Relaxed structures: Pnma BeAl2O4(101) on P63/mmc MoSe2(0001)

1 cell of BeAl2O4(101) on 6 of MoSe2(0001), with [010] along [1-100]; the film is strained by +5.0% and −4.2% in the plane and +0.2% along its normal. The learned potential PET-MAD placed the film on the substrate, for up to three pairs of terminations. DFT then relaxed up to 6 Å on each side of the interface, with the rest of the substrate held and the rest of the film rigid, and the same atoms of each slab alone.

The interface (40 Al, 20 Be, 24 Mo, 80 O and 48 Se atoms), relaxed in r2SCAN+rVV10:
212
Lattice="0 5.733 0 -9.9299 0 0 0 0 60.48" pbc="T T F"
Se -8.27 0.955 7.54
Se -4.96 0.955 7.54
Se -1.65 0.955 7.54
Se -9.925 3.822 7.54
Se -6.615 3.822 7.54
Se -3.305 3.822 7.54
Mo -9.927 1.91 9.195
Mo -6.617 1.91 9.195
Mo -3.307 1.91 9.195
Mo -8.272 4.777 9.195
Mo -4.962 4.777 9.195
Mo -1.652 4.777 9.195
Se -8.273 0.954 10.844
Se -4.963 0.954 10.844
Se -1.653 0.954 10.844
Se -9.928 3.821 10.844
Se -6.617 3.821 10.844
Se -3.308 3.821 10.844
Se -6.62 1.911 14.128
Se -3.31 1.911 14.128
Se 0 1.911 14.128
Se -8.275 4.777 14.128
Se -4.965 4.777 14.128
Se -1.655 4.777 14.128
Mo -8.275 0.956 15.788
Mo -4.965 0.956 15.788
Mo -1.655 0.956 15.788
Mo -6.62 3.822 15.788
Mo -3.31 3.822 15.788
Mo 0 3.822 15.788
Se -6.62 1.911 17.447
Se -3.31 1.911 17.447
Se 0 1.911 17.447
Se -8.275 4.777 17.447
Se -4.965 4.777 17.447
Se -1.655 4.777 17.447
Se -8.275 0.956 20.691
Se -4.965 0.956 20.691
Se -1.655 0.956 20.691
Se -6.62 3.822 20.691
Se -3.31 3.822 20.691
Se 0 3.822 20.691
Mo -6.62 1.911 22.351
Mo -3.31 1.911 22.351
Mo 0 1.911 22.351
Mo -8.275 4.777 22.351
Mo -4.965 4.777 22.351
Mo -1.655 4.777 22.351
Se -8.275 0.956 24.01
Se -4.965 0.956 24.01
Se -1.655 0.956 24.01
Se -6.62 3.822 24.01
Se -3.31 3.822 24.01
Se 0 3.822 24.01
Se -0.06 1.88 27.248
Se -6.68 1.879 27.267
Se -3.377 1.876 27.266
Se -8.339 4.747 27.282
Se -5.035 4.747 27.262
Se -1.725 4.741 27.255
Mo -8.345 0.947 28.926
Mo -5.033 0.919 28.929
Mo -1.704 0.922 28.908
Mo -6.673 3.777 28.926
Mo -3.38 3.793 28.916
Mo -0.085 3.775 28.917
Se -8.351 4.746 30.546
Se -6.681 1.875 30.601
Se -3.354 1.877 30.568
Se -0.073 1.882 30.583
Se -5.028 4.743 30.577
Se -1.735 4.745 30.573
Be -9.081 4.704 32.835
O -0.011 0.199 33.204
O -0.009 3.477 33.207
Be -2.636 1.836 33.628
O -4.189 1.835 33.652
O -4.575 4.701 33.666
Al -1.227 4.703 33.944
O -7.922 4.703 33.96
Al -6.238 4.702 34.202
O -2.281 0.449 34.359
O -7.877 1.836 34.428
O -2.282 3.223 34.359
Al -4.078 0.399 34.795
Al -9.025 0.477 34.798
Al -9.025 3.196 34.799
Al -4.079 3.271 34.795
O -5.862 0.292 35.387
O -5.862 3.378 35.387
O -0.141 4.703 35.43
O -0.161 1.836 35.638
Al -6.842 1.835 35.97
O -3.679 1.835 36.107
Al -1.861 1.836 36.159
O -3.898 4.702 36.175
Be -5.478 4.701 36.375
O -8.191 0.496 36.58
O -8.19 3.176 36.578
Be -0.811 4.7 36.826
Be -9.069 1.836 36.988
O -1.736 0.292 37.226
O -1.736 3.377 37.227
Be -4.328 1.834 37.544
O -5.974 1.835 37.621
Al -8.059 4.702 37.737
O -6.184 4.7 37.728
Al -3.132 4.703 37.849
O -9.799 4.7 38.166
O -9.698 1.836 38.431
O -4.061 0.51 38.53
O -4.057 3.161 38.526
Al -5.858 0.402 38.917
Al -0.893 0.402 38.913
Al -5.856 3.266 38.917
Al -0.893 3.269 38.918
O -7.652 0.288 39.309
O -7.655 3.377 39.305
O -2.017 4.702 39.401
O -1.914 1.833 39.666
Al -8.572 1.833 39.977
O -5.523 1.838 40.128
Al -3.663 1.839 40.071
O -5.747 4.703 40.203
Be -7.394 4.692 40.273
O -0.043 0.503 40.596
O -0.032 3.167 40.597
Be -2.667 4.7 40.814
Be -0.918 1.834 41.023
O -3.544 0.3 41.233
O -3.554 3.37 41.243
O -7.768 1.831 41.631
Be -6.121 1.839 41.569
O -7.991 4.697 41.715
Al -9.852 4.7 41.766
Al -4.944 4.703 41.858
O -1.67 4.7 42.17
O -1.57 1.836 42.435
O -5.862 0.51 42.534
O -5.859 3.161 42.53
Al -7.659 0.402 42.921
Al -2.694 0.402 42.917
Al -7.657 3.266 42.921
Al -2.695 3.269 42.922
O -9.454 0.288 43.313
O -9.457 3.377 43.309
O -3.818 4.702 43.405
O -3.715 1.833 43.67
Al -0.443 1.833 43.981
O -7.324 1.838 44.132
Al -5.465 1.839 44.075
O -7.548 4.703 44.207
Be -9.196 4.692 44.277
O -1.845 0.503 44.6
O -1.834 3.167 44.601
Be -4.468 4.7 44.818
Be -2.72 1.834 45.027
O -5.346 0.3 45.237
O -5.355 3.37 45.247
O -9.57 1.831 45.635
Be -7.922 1.839 45.573
O -9.793 4.697 45.719
Al -1.723 4.7 45.77
Al -6.745 4.703 45.862
O -3.472 4.7 46.174
O -3.371 1.836 46.439
O -7.663 0.51 46.538
O -7.66 3.161 46.534
Al -9.461 0.402 46.925
Al -4.496 0.402 46.921
Al -9.459 3.266 46.925
Al -4.496 3.269 46.926
O -1.326 0.288 47.317
O -1.328 3.377 47.313
O -5.62 4.702 47.409
O -5.517 1.833 47.673
Al -2.255 1.832 47.996
O -9.132 1.835 48.111
Al -7.258 1.832 48.11
O -9.339 4.699 48.219
Be -1.054 4.699 48.296
O -3.65 0.51 48.608
O -3.651 3.156 48.61
Be -6.25 4.702 48.849
Be -4.574 1.832 49.007
O -7.13 0.308 49.26
O -7.129 3.361 49.259
Be -9.837 1.835 49.468
O -1.484 1.835 49.662
Al -3.516 4.698 49.678
O -1.696 4.701 49.734
Al -8.475 4.7 49.869
O -5.224 4.702 50.19
O -5.26 1.835 50.402
O -9.45 0.513 50.458
O -9.45 3.157 50.457
Al -6.286 0.32 51.036
Al -6.286 3.35 51.034
Al -1.304 0.403 51.054
Al -1.304 3.27 51.054
O -3.11 0.359 51.445
O -3.111 3.316 51.442
O -7.434 4.701 51.405
Al -9.081 1.834 51.646
O -7.398 1.835 51.931
Al -4.148 1.837 51.861
O -0.811 1.837 52.179
Be -2.776 4.704 52.182
O -1.229 4.702 52.206
O -5.354 0.604 52.63
O -5.355 3.066 52.63
Be -6.179 1.835 52.94

The strained slab of Pnma BeAl2O4(101) alone (40 Al, 20 Be and 80 O atoms), relaxed in r2SCAN+rVV10:
140
Lattice="0 5.733 0 -9.9299 0 0 0 0 33.6" pbc="T T F"
Be -9.135 4.698 6.776
O -0.033 0.193 7.09
O -0.033 3.47 7.089
O -4.153 1.831 7.515
Be -2.611 1.832 7.533
O -4.572 4.698 7.538
O -7.918 4.697 7.791
Al -1.239 4.698 7.856
Al -6.235 4.698 8.061
O -2.275 0.446 8.277
O -7.887 1.831 8.311
O -2.275 3.217 8.277
Al -4.083 0.397 8.663
Al -9.034 0.48 8.68
Al -9.034 3.182 8.679
Al -4.083 3.266 8.663
O -5.87 0.288 9.253
O -5.87 3.374 9.253
O -0.129 4.698 9.319
O -0.165 1.831 9.524
Al -6.844 1.831 9.846
O -3.694 1.831 9.987
Al -1.873 1.831 10.037
O -3.907 4.698 10.053
Be -5.485 4.697 10.246
O -8.192 0.491 10.458
O -8.191 3.171 10.457
Be -0.814 4.696 10.71
Be -9.071 1.832 10.869
O -1.739 0.288 11.108
O -1.739 3.373 11.109
Be -4.334 1.83 11.422
O -5.979 1.831 11.5
Al -8.061 4.697 11.615
O -6.187 4.696 11.604
Al -3.137 4.699 11.724
O -9.802 4.696 12.045
O -9.701 1.832 12.311
O -4.064 0.506 12.409
O -4.06 3.157 12.405
Al -5.861 0.398 12.796
Al -0.896 0.398 12.792
Al -5.859 3.262 12.797
Al -0.896 3.265 12.797
O -7.656 0.284 13.188
O -7.658 3.373 13.184
O -2.02 4.698 13.281
O -1.917 1.829 13.545
Al -8.575 1.829 13.856
O -5.526 1.833 14.007
Al -3.666 1.835 13.951
O -5.75 4.699 14.082
Be -7.397 4.688 14.152
O -0.046 0.498 14.475
O -0.035 3.162 14.476
Be -2.67 4.696 14.694
Be -0.921 1.83 14.902
O -3.547 0.296 15.112
O -3.557 3.366 15.122
Be -6.124 1.835 15.448
O -7.772 1.827 15.511
Al -9.855 4.696 15.646
O -7.994 4.692 15.594
Al -4.947 4.699 15.737
O -1.674 4.696 16.049
O -1.573 1.832 16.314
O -5.865 0.506 16.413
O -5.862 3.157 16.409
Al -7.662 0.398 16.8
Al -2.698 0.398 16.796
Al -7.66 3.262 16.801
Al -2.698 3.265 16.801
O -9.457 0.284 17.192
O -9.46 3.373 17.188
O -3.822 4.698 17.285
O -3.718 1.829 17.549
Al -0.447 1.829 17.86
O -7.328 1.833 18.011
Al -5.468 1.835 17.954
O -7.552 4.699 18.086
Be -9.199 4.688 18.156
O -1.848 0.498 18.479
O -1.837 3.162 18.48
Be -4.471 4.696 18.698
Be -2.723 1.83 18.906
O -5.349 0.296 19.116
O -5.359 3.366 19.126
O -9.573 1.827 19.515
Be -7.925 1.835 19.452
O -9.796 4.692 19.598
Al -1.726 4.696 19.649
Al -6.749 4.699 19.741
O -3.475 4.696 20.053
O -3.374 1.832 20.318
O -7.667 0.506 20.417
O -7.663 3.157 20.413
Al -9.464 0.398 20.804
Al -4.499 0.398 20.8
Al -9.462 3.262 20.805
Al -4.5 3.265 20.805
O -1.329 0.284 21.196
O -1.331 3.373 21.192
O -5.623 4.698 21.288
O -5.52 1.829 21.553
Al -2.258 1.828 21.876
O -9.136 1.83 21.99
Al -7.261 1.828 21.989
O -9.342 4.695 22.098
Be -1.057 4.695 22.176
O -3.653 0.506 22.488
O -3.654 3.152 22.489
Be -6.253 4.698 22.728
Be -4.577 1.828 22.887
O -7.133 0.304 23.139
O -7.132 3.356 23.138
Be -9.84 1.831 23.347
O -1.487 1.831 23.541
Al -3.519 4.694 23.557
O -1.699 4.697 23.613
Al -8.478 4.696 23.748
O -5.228 4.698 24.069
O -9.453 0.508 24.337
O -5.263 1.83 24.281
O -9.453 3.153 24.337
Al -6.289 0.316 24.915
Al -1.307 0.399 24.933
Al -6.289 3.346 24.913
Al -1.307 3.266 24.933
O -3.113 0.355 25.325
O -3.115 3.312 25.321
O -7.437 4.697 25.284
Al -9.084 1.83 25.525
Al -4.151 1.832 25.74
O -7.402 1.831 25.81
O -0.814 1.832 26.058
Be -2.779 4.7 26.061
O -1.232 4.698 26.085
O -5.357 0.6 26.509
O -5.358 3.062 26.509
Be -6.182 1.831 26.819
